Relaxed structures: P-3m1 ZrS2(0001) on Fm-3m Rb2SnCl6(111)

4 cells of ZrS2(0001) on 1 of Rb2SnCl6(111), with [2-1-10] along [10-1]; the film is strained by −3.6% and −3.6% in the plane and +3.8% along its normal. The learned potential PET-MAD placed the film on the substrate, for up to three pairs of terminations. DFT then relaxed up to 6 Å on each side of the interface, with the rest of the substrate held and the rest of the film rigid, and the same atoms of each slab alone.

The interface (24 Cl, 8 Rb, 32 S, 4 Sn and 16 Zr atoms), relaxed in r2SCAN+rVV10:
84
Lattice="7.087 0 0 -3.5435 6.1376 0 0 0 57.6" pbc="T T F"
Cl 1.737 1.01 6.755
Cl 5.344 1.005 6.759
Cl 3.543 4.129 6.752
Rb 0 4.092 6.922
Sn 0.002 0 8.133
Cl -0.003 1.983 9.583
Cl -1.826 5.146 9.583
Cl 1.827 5.145 9.581
Rb 3.544 2.048 9.653
Rb 0 0 12.526
Cl 3.544 0.051 12.562
Cl 1.816 3.043 12.562
Cl 5.271 3.043 12.562
Sn 3.543 2.046 13.973
Cl 1.816 1.048 15.383
Cl 5.271 1.048 15.383
Cl 3.544 4.041 15.383
Rb 0 4.092 15.419
Rb 3.543 2.046 18.312
Cl 0 2.097 18.349
Cl -1.728 5.089 18.349
Cl 1.728 5.089 18.349
Sn 0 4.092 19.759
Rb 0 0 21.206
Cl -1.728 3.094 21.17
Cl 1.728 3.094 21.17
Cl 0 6.087 21.17
Cl 1.718 0.987 24.133
Cl 5.362 0.985 24.135
Rb 0.002 4.085 24.085
Cl 3.541 4.14 24.133
Sn 3.542 6.128 25.565
Rb 3.541 2.037 26.843
Cl -0.001 2.007 26.937
Cl -1.796 5.12 26.937
Cl 1.795 5.119 26.938
S 1.77 3.053 29.933
S 5.307 3.053 29.932
S -0.005 6.127 29.933
S 3.539 6.124 29.952
Zr 1.764 1.006 31.444
Zr 5.315 1.007 31.443
Zr -0.004 4.078 31.425
Zr 3.539 4.081 31.443
S -0.005 2.04 32.94
S 3.538 2.032 32.947
S -1.769 5.096 32.94
S 1.759 5.096 32.94
S 1.767 3.051 35.888
S 5.311 3.051 35.888
S -0.005 6.12 35.888
S 3.539 6.12 35.888
Zr 1.767 1.005 37.392
Zr 5.31 1.005 37.392
Zr -0.005 4.074 37.392
Zr 3.538 4.074 37.392
S -0.005 2.028 38.895
S 3.539 2.028 38.895
S -1.777 5.097 38.895
S 1.767 5.097 38.895
S 1.767 3.051 41.965
S 5.311 3.051 41.965
S -0.005 6.12 41.965
S 3.539 6.12 41.965
Zr 1.767 1.005 43.468
Zr 5.31 1.005 43.468
Zr -0.005 4.074 43.468
Zr 3.538 4.074 43.468
S -0.005 2.028 44.972
S 3.539 2.028 44.972
S -1.777 5.097 44.972
S 1.767 5.097 44.972
S 1.759 3.03 47.867
S 5.303 3.03 47.867
S -0.013 6.099 47.867
S 3.531 6.099 47.867
Zr 1.758 0.978 49.365
Zr 5.301 0.978 49.365
Zr -0.014 4.046 49.365
Zr 3.529 4.046 49.365
S -0.011 2.006 50.872
S 3.532 2.006 50.872
S -1.783 5.075 50.872
S 1.761 5.075 50.872

The strained slab of P-3m1 ZrS2(0001) alone (32 S and 16 Zr atoms), relaxed in r2SCAN+rVV10:
48
Lattice="7.087 0 0 -3.5435 6.1376 0 0 0 34.56" pbc="T T F"
S 1.772 3.05 6.818
S 5.316 3.05 6.818
S 0.001 6.119 6.818
S 3.544 6.119 6.818
Zr 1.773 1.003 8.319
Zr 5.317 1.003 8.319
Zr 0.001 4.072 8.319
Zr 3.545 4.072 8.319
S 0.001 2.027 9.82
S 3.544 2.027 9.82
S -1.771 5.096 9.82
S 1.772 5.096 9.82
S 1.77 3.042 12.737
S 5.313 3.042 12.737
S -0.002 6.111 12.737
S 3.541 6.111 12.737
Zr 1.769 0.996 14.241
Zr 5.313 0.996 14.241
Zr -0.003 4.065 14.241
Zr 3.541 4.065 14.241
S -0.002 2.019 15.744
S 3.541 2.019 15.744
S -1.774 5.088 15.744
S 1.769 5.088 15.744
S 1.77 3.042 18.814
S 5.313 3.042 18.814
S -0.002 6.111 18.814
S 3.541 6.111 18.814
Zr 1.769 0.996 20.317
Zr 5.313 0.996 20.317
Zr -0.003 4.065 20.317
Zr 3.541 4.065 20.317
S -0.002 2.019 21.821
S 3.541 2.019 21.821
S -1.774 5.088 21.821
S 1.769 5.088 21.821
S 1.762 3.021 24.716
S 5.305 3.021 24.716
S -0.01 6.09 24.716
S 3.533 6.09 24.716
Zr 1.76 0.969 26.214
Zr 5.304 0.969 26.214
Zr -0.011 4.037 26.214
Zr 3.532 4.037 26.214
S -0.009 1.997 27.721
S 3.535 1.997 27.721
S -1.78 5.066 27.721
S 1.763 5.066 27.721
